Monoclinic PbB2Se3S from first principles

This crystal was derived from PbB2Se4 (I422; itself a constructed crystal) by replacing 25% of the Se by S in an ordered pattern.

We optimised the atoms and lattice with plane-wave r2SCAN in our DFT code, keeping the symmetry. We then ran the hybrid HSE06 (our DFT code) on the result. For comparison we relaxed it with PBEsol (our DFT code).

Computing times, on virtual CPUs of a shared Intel Xeon server
Method | k-points | One run
r2SCAN (our DFT code) | 6×6×6 | 2.7 min on 1 CPU
PBEsol (our DFT code) | 6×6×6 | 82 s on 1 CPU
SCAN (VASP) | 6×6×6 | not given
TASK (GPAW) | 6×6×6 | not given
HSE06 (our DFT code) | 3×3×3 | 1.8 min on 1 CPU
CAM-B3LYP (our DFT code) | 3×3×3 | 2.5 min on 1 CPU
RPA@r2SCAN (VASP) | n/a | not given
One run is the wall time to compute the 7-atom cell from scratch, at fixed geometry with those k-points, plus any analysis of its bands, orbitals and charges, which differs between methods. The RPA's time for a cell covers about twenty starts of its program, on the primitive cell and several k-meshes, which count as one run.

Spin-orbit coupling is left out of the properties listed below, though the crystal holds Pb. The formation energy's elemental references include the S8 molecule.

The crystal is monoclinic (C2). Its primitive cell in POSCAR format:
PbB2Se3S
1.0
-3.768 3.768 2.7599
3.7326 -3.7326 2.6628
3.7421 3.7067 -2.7113
B S Se Pb
2 1 3 1
Direct
0.5097 0.0095 0.505
0.9952 0.4955 0.505
0.8845 0.3845 0.769
0.3937 0.6029 0.5064
0.6008 0.1008 0.2015
0.1128 0.9035 0.5064
0.0033 0.0033 0.0066

At 0 K, r2SCAN finds a vibration that is very soft or unstable, though PBEsol finds no imaginary vibration at the zone centre. Its r2SCAN energy of mixing from PbB2Se4 and PbB2S4 in the I422 structure is +3 meV/atom. The RPA's numerical error is about 5 meV per atom in a crystal with a clear gap and 15 in one without, or at times three times that, so it doesn't resolve smaller differences. In RPA@r2SCAN (VASP), at the r2SCAN geometry, this crystal's formation energy from the elements is −0.408 eV/atom, and its energy of mixing from PbB2Se4 and PbB2S4 in the I422 structure is 6.9 meV/atom.

Property | r2SCAN | HSE06 | PBEsol
Band gap (eV) | 2.16 | 2.54 | 1.75
Formation energy (eV/atom) | −0.371 | n/a | −0.296
Volume per atom (Å³) | 21.64 | n/a | 20.84
Mean static permittivity | n/a | n/a | 28.7
Bulk modulus (GPa) | n/a | n/a | 47

In r2SCAN the gap is indirect; the valence edge is mainly Se p. CAM-B3LYP typically makes a semiconductor's gap 2.5 eV too wide. The hybrid CAM-B3LYP in our DFT code disagrees on the band gap, giving 5.09 eV.